Relaxed point defects in Cu2SnTe3 (Imm2)

Each is one defect in a periodic cell, named by the atoms that it adds and removes. Nearby atoms may have rearranged, and its site needn't be the most stable one. Unless it was free, the lattice is the bulk crystal's, which may come from another functional.

One interstitial H atom (Cu12HSn6Te18), relaxed in r2SCAN+rVV10 with the lattice free:
37
Lattice="6.4272 -6.4839 3.0501 6.4272 6.4839 -3.0501 0 12.9497 6.0616" pbc="T T T"
Sn 6.443 6.491 -2.868
Te 6.443 8.821 -1.363
Te 6.443 4.207 -1.291
Cu 4.269 4.357 0.037
Cu 8.618 4.357 0.037
Cu 4.3 8.612 0.026
Cu 8.587 8.612 0.026
Sn 4.319 0.002 0.145
Sn 8.568 0.002 0.145
H 6.443 12.943 1.142
Te 4.174 6.485 1.451
Te 8.713 6.485 1.451
Te 4.284 -2.343 1.647
Te 8.603 -2.343 1.647
Te 4.26 2.358 1.629
Te 8.626 2.358 1.629
Te 4.294 10.558 1.68
Te 8.593 10.558 1.68
Cu 6.443 2.258 2.937
Cu 6.443 -2.272 2.997
Cu 2.141 10.757 3.02
Sn 6.443 6.462 3.121
Cu 6.443 10.666 3.065
Cu 6.443 15.254 3.091
Sn 1.78 6.468 3.338
Sn 11.107 6.468 3.338
Te 6.443 0.006 4.137
Te 2.158 12.954 4.35
Te 6.443 12.954 4.306
Te 10.729 12.954 4.349
Te 6.443 4.145 4.667
Te 6.443 8.742 4.724
Te 2.146 8.866 4.727
Te 10.741 8.866 4.727
Cu 4.318 4.273 6.07
Cu 4.287 8.66 6.067
Cu 8.6 8.66 6.067
